Relaxed crystal structures

SnSi2O6 (C2/c), relaxed in r2SCAN+rVV10:
{"group": "C2/c", "cell": {"a": 9.665, "b": 8.887, "c": 5.337, "beta": 109.65}, "sites": [["Sn", "4e", 0, 0.1083, 0.25], ["Si", "8f", 0.1976, 0.4159, 0.236], ["O", "8f", 0.1195, 0.0698, 0.6478], ["O", "8f", 0.1415, 0.4921, 0.46], ["O", "8f", 0.1477, 0.2439, 0.1935]]}

PbZrSi2O8 (I-4m2), relaxed in r2SCAN+rVV10:
{"group": "I-4m2", "cell": {"a": 6.659, "c": 6.065}, "sites": [["Pb", "2a", 0, 0, 0], ["Zr", "2d", 0, 0.5, 0.75], ["Si", "2b", 0, 0, 0.5], ["Si", "2c", 0, 0.5, 0.25], ["O", "8i", 0.3213, 0, 0.9329], ["O", "8i", 0.1866, 0, 0.3256]]}

PbZrSi2O8 (Pmma), relaxed in r2SCAN+rVV10:
{"group": "Pmma", "cell": {"a": 6.655, "b": 6.647, "c": 6.071}, "sites": [["Pb", "2e", 0.25, 0, 0.8757], ["Zr", "2f", 0.25, 0.5, 0.6233], ["Si", "2e", 0.25, 0, 0.3783], ["Si", "2f", 0.25, 0.5, 0.1276], ["O", "4i", 0.0679, 0, 0.1989], ["O", "4k", 0.25, 0.1878, 0.5493], ["O", "4j", 0.5664, 0.5, 0.6956], ["O", "4k", 0.25, 0.3219, 0.9416]]}

PbZrSi2O8 (C2/m), relaxed in r2SCAN+rVV10:
{"group": "C2/m", "cell": {"a": 8.976, "b": 6.65, "c": 9.033, "beta": 95.15}, "sites": [["Pb", "4i", 0.1863, 0, 0.9361], ["Zr", "4i", 0.6891, 0, 0.4401], ["Si", "4i", 0.4406, 0, 0.1904], ["Si", "4i", 0.9352, 0, 0.6839], ["O", "8j", 0.352, 0.1815, 0.0988], ["O", "8j", 0.8445, 0.1841, 0.5985], ["O", "4i", 0.4371, 0, 0.3698], ["O", "4i", 0.6226, 0, 0.1936], ["O", "4i", 0.9349, 0, 0.865], ["O", "4i", 0.1149, 0, 0.6744]]}

PbZrSi2O8 (P2/c), relaxed in r2SCAN+rVV10:
{"group": "P2/c", "cell": {"a": 5.595, "b": 9.856, "c": 6.391, "beta": 119.38}, "sites": [["Pb", "2e", 0, 0.9197, 0.25], ["Zr", "2e", 0, 0.4251, 0.25], ["Si", "2f", 0.5, 0.8581, 0.25], ["Si", "2f", 0.5, 0.365, 0.25], ["O", "4g", 0.2624, 0.9675, 0.0616], ["O", "4g", 0.2929, 0.7704, 0.3086], ["O", "4g", 0.2571, 0.4718, 0.06], ["O", "4g", 0.2851, 0.2831, 0.3063]]}

PbZrSi2O8 (P2/c), relaxed in r2SCAN+rVV10:
{"group": "P2/c", "cell": {"a": 6.068, "b": 9.419, "c": 5.579, "beta": 122.54}, "sites": [["Pb", "2e", 0, 0.8737, 0.25], ["Zr", "2f", 0.5, 0.377, 0.25], ["Si", "2f", 0.5, 0.8712, 0.25], ["Si", "2e", 0, 0.3775, 0.25], ["O", "4g", 0.2317, 0.964, 0.0704], ["O", "4g", 0.422, 0.7785, 0.4393], ["O", "4g", 0.7302, 0.4676, 0.0668], ["O", "4g", 0.9063, 0.2877, 0.4299]]}

PbHfSi2O8 (Pmma), relaxed in r2SCAN+rVV10:
{"group": "Pmma", "cell": {"a": 6.631, "b": 6.623, "c": 6.062}, "sites": [["Pb", "2e", 0.25, 0, 0.876], ["Hf", "2f", 0.25, 0.5, 0.6237], ["Si", "2e", 0.25, 0, 0.3792], ["Si", "2f", 0.25, 0.5, 0.1283], ["O", "4i", 0.0676, 0, 0.1994], ["O", "4k", 0.25, 0.1892, 0.5491], ["O", "4j", 0.5659, 0.5, 0.6943], ["O", "4k", 0.25, 0.3224, 0.9406]]}

PbSiO4 (Cmcm), relaxed in r2SCAN+rVV10:
{"group": "Cmcm", "cell": {"a": 5.554, "b": 7.879, "c": 6.921}, "sites": [["Pb", "4a", 0, 0, 0], ["Si", "4c", 0, 0.3578, 0.25], ["O", "8f", 0, 0.2571, 0.047], ["O", "8g", 0.2461, 0.476, 0.25]]}

PbZrSi2O8 (Pmma), relaxed in r2SCAN:
{"group": "Pmma", "cell": {"a": 6.677, "b": 6.668, "c": 6.074}, "sites": [["Pb", "2e", 0.25, 0, 0.8757], ["Zr", "2f", 0.25, 0.5, 0.6234], ["Si", "2e", 0.25, 0, 0.3784], ["Si", "2f", 0.25, 0.5, 0.1277], ["O", "4i", 0.0683, 0, 0.199], ["O", "4k", 0.25, 0.1875, 0.5494], ["O", "4j", 0.5669, 0.5, 0.6954], ["O", "4k", 0.25, 0.3224, 0.9416]]}

PbZrSi2O8 (I-4), relaxed in r2SCAN+rVV10:
{"group": "I-4", "cell": {"a": 4.745, "c": 10.834}, "sites": [["Si", "2a", 0, 0, 0], ["Si", "2c", 0, 0.5, 0.25], ["Pb", "2b", 0, 0, 0.5], ["Zr", "2d", 0, 0.5, 0.75], ["O", "8g", 0.2572, 0.1506, 0.0788], ["O", "8g", 0.7445, 0.3361, 0.1763]]}
